Relaxed structures: Cmcm BaPd(010) on Cmc21 MoP2(021)

6 cells of BaPd(010) on 5 of MoP2(021), with [100] along [31-2]; the film is strained by +1.4% and −4.1% in the plane and +2.3% along its normal. The learned potential PET-MAD placed the film on the substrate, for up to three pairs of terminations. DFT then relaxed up to 6 Å on each side of the interface, with the rest of the substrate held and the rest of the film rigid, and the same atoms of each slab alone.

The interface (24 Ba, 40 Mo, 80 P and 24 Pd atoms), relaxed in r2SCAN+rVV10:
168
Lattice="4.7335 7.4944 0 -11.0449 7.4944 0 0 0 38.4" pbc="T T F"
P -7.886 5.939 6.5
P -4.73 5.939 6.5
P -1.574 5.939 6.5
P 1.581 5.939 6.5
P -6.308 13.433 6.5
P -4.727 3.781 6.617
P -1.572 3.781 6.617
P 1.584 3.781 6.617
P -6.305 11.275 6.617
P -3.15 11.275 6.617
P -9.464 8.231 7.804
P -6.309 8.231 7.804
P -3.153 8.231 7.804
P 0.003 8.231 7.804
P 3.158 8.231 7.804
Mo -3.151 2.584 8.073
Mo 0.005 2.584 8.073
Mo -7.884 10.078 8.073
Mo -4.729 10.078 8.073
Mo -1.573 10.078 8.073
Mo -6.309 5.807 8.48
Mo -3.153 5.807 8.48
Mo 0.002 5.807 8.48
Mo 3.158 5.807 8.48
Mo -4.731 13.301 8.48
P -4.729 4.059 9.291
P -1.574 4.059 9.291
P 1.582 4.059 9.291
P -6.307 11.553 9.291
P -3.152 11.553 9.291
P -7.89 6.856 10.064
P -4.734 6.856 10.064
P -1.578 6.856 10.064
P 1.577 6.856 10.064
P -6.312 14.35 10.064
P -0.002 1.502 10.31
P -7.891 8.997 10.31
P -4.735 8.997 10.31
P -1.579 8.997 10.31
P 1.576 8.997 10.31
P -4.733 4.001 11.427
P -1.578 4.001 11.427
P 1.578 4.001 11.427
P -6.311 11.495 11.427
P -3.156 11.495 11.427
Mo -6.311 5.903 11.758
Mo -3.156 5.903 11.758
Mo 0 5.903 11.758
Mo 3.156 5.903 11.758
Mo -4.733 13.397 11.758
Mo -1.578 1.629 12.229
Mo -9.467 9.123 12.229
Mo -6.311 9.123 12.229
Mo -3.156 9.123 12.229
Mo 0 9.123 12.229
P -7.889 7.372 12.998
P -4.733 7.372 12.998
P -1.578 7.372 12.998
P 1.578 7.372 12.998
P -6.311 14.866 12.998
P -3.156 2.694 13.829
P 0 2.694 13.829
P -7.889 10.188 13.829
P -4.733 10.188 13.829
P -1.578 10.188 13.829
P -6.311 4.837 14.024
P -3.156 4.837 14.024
P 0 4.837 14.024
P -7.889 12.332 14.024
P -4.734 12.332 14.024
P -7.883 7.331 15.148
P 1.577 7.329 15.147
P -4.733 7.328 15.153
P -1.582 7.336 15.153
P -6.308 14.83 15.151
Mo -1.584 1.748 15.476
Mo -9.462 9.24 15.472
Mo -6.307 9.238 15.485
Mo -3.163 9.242 15.488
Mo 0.004 9.236 15.477
Mo -4.734 4.926 15.942
Mo -1.582 4.939 15.933
Mo 1.576 4.93 15.933
Mo -6.309 12.437 15.937
Mo -3.154 12.425 15.939
P -3.146 3.2 16.795
P -0.016 3.205 16.762
P -7.874 10.696 16.782
P -4.748 10.709 16.803
P -1.582 10.691 16.782
P -6.323 6.031 17.507
P -3.166 6.045 17.489
P 0.01 6.021 17.497
P 3.121 6.061 17.47
P -4.691 13.537 17.491
P -9.458 8.176 17.716
P 0.022 8.16 17.733
P 3.151 8.187 17.747
P -6.289 8.166 17.765
P -3.185 8.182 17.758
P -3.166 3.135 19.01
P 0.046 3.144 18.953
P -7.892 10.627 18.989
P -4.716 10.63 19.035
P -1.563 10.628 18.987
Mo -6.324 12.588 19.005
Mo -4.73 5.072 19.06
Mo -1.591 5.093 19.064
Mo 1.603 5.078 19.075
Mo -3.154 12.568 19.097
Mo 0.04 0.737 19.542
Mo -1.555 8.207 19.538
Mo -7.902 8.215 19.56
Mo -4.743 8.219 19.641
Mo 1.567 8.209 19.599
P -3.152 6.546 20.34
P -0.025 6.525 20.322
P 3.229 6.55 20.331
P -9.513 6.529 20.373
P -6.326 6.532 20.393
Ba -0.93 2.869 22.081
Pd -1.589 6.174 22.095
Ba -5.959 11.359 22.254
Pd -6.378 14.57 22.253
Ba -2.238 9.36 22.353
Ba -4.692 5.116 22.71
Ba -8.011 7.881 22.759
Ba 1.576 6.477 22.926
Pd -4.926 8.305 23.993
Pd 1.142 9.476 24.009
Pd -3.129 12.321 24.144
Pd 1.78 3.624 24.246
Pd -0.525 5.064 24.459
Pd -2.8 6.763 24.499
Pd 3.433 8.079 24.585
Pd -5.291 13.808 24.611
Pd -7.013 9.746 25.065
Pd -1.015 10.839 25.11
Ba -2.668 3.946 26.003
Ba -0.396 7.789 25.952
Ba -4.026 10.273 26.029
Ba -6.326 6.529 26.055
Ba -10.041 9.03 26.055
Ba -7.637 12.777 26.061
Ba 0.343 4.639 28.631
Ba -3.338 7.137 28.631
Ba 2.71 8.386 28.631
Ba -7.02 9.635 28.631
Ba -0.972 10.884 28.631
Ba -4.653 13.383 28.631
Pd -2.679 4.022 29.46
Pd -6.361 6.52 29.46
Pd -0.312 7.769 29.46
Pd -10.042 9.018 29.46
Pd -3.994 10.267 29.46
Pd -7.675 12.765 29.46
Pd -0.843 2.768 31.044
Pd -4.525 5.266 31.044
Pd 1.524 6.515 31.044
Pd -8.206 7.764 31.044
Pd -2.158 9.013 31.044
Pd -5.839 11.511 31.044
Ba -1.497 5.891 32.024
Ba -5.178 8.389 32.024
Ba 0.87 9.639 32.024
Ba -8.86 10.888 32.024
Ba -2.812 12.137 32.024
Ba -6.493 14.635 32.024

The strained slab of Cmcm BaPd(010) alone (24 Ba and 24 Pd atoms), relaxed in r2SCAN+rVV10:
48
Lattice="4.7335 7.4944 0 -11.0449 7.4944 0 0 0 23.04" pbc="T T F"
Ba -0.849 2.799 6.815
Ba -4.52 5.31 6.812
Ba 1.517 6.546 6.814
Ba -8.212 7.795 6.817
Ba -2.152 9.06 6.816
Ba -5.846 11.545 6.817
Pd -1.511 5.924 7.799
Pd 4.535 7.179 7.797
Pd -5.184 8.426 7.797
Pd 0.851 9.672 7.798
Pd -8.87 10.916 7.797
Pd -2.82 12.172 7.799
Pd 0.335 4.677 9.376
Pd -3.347 7.18 9.381
Pd 2.695 8.429 9.376
Pd -7.023 9.675 9.381
Pd -0.977 10.931 9.382
Pd -4.661 13.426 9.377
Ba -2.688 4.048 10.209
Ba -6.367 6.547 10.209
Ba -0.324 7.792 10.209
Ba -10.051 9.043 10.207
Ba -4.002 10.296 10.211
Ba -7.684 12.792 10.206
Ba 0.335 4.67 12.834
Ba -3.347 7.169 12.834
Ba 2.701 8.418 12.834
Ba -7.029 9.667 12.834
Ba -0.98 10.916 12.834
Ba -4.662 13.414 12.834
Pd -2.688 4.053 13.663
Pd -6.369 6.551 13.663
Pd -0.321 7.8 13.663
Pd -10.051 9.049 13.663
Pd -4.003 10.298 13.663
Pd -7.684 12.796 13.663
Pd -0.852 2.799 15.248
Pd -4.533 5.297 15.248
Pd 1.515 6.546 15.248
Pd -8.215 7.795 15.248
Pd -2.167 9.044 15.248
Pd -5.848 11.543 15.248
Ba -1.506 5.923 16.228
Ba -5.187 8.421 16.228
Ba 0.861 9.67 16.228
Ba -8.869 10.919 16.228
Ba -2.821 12.168 16.228
Ba -6.502 14.666 16.228
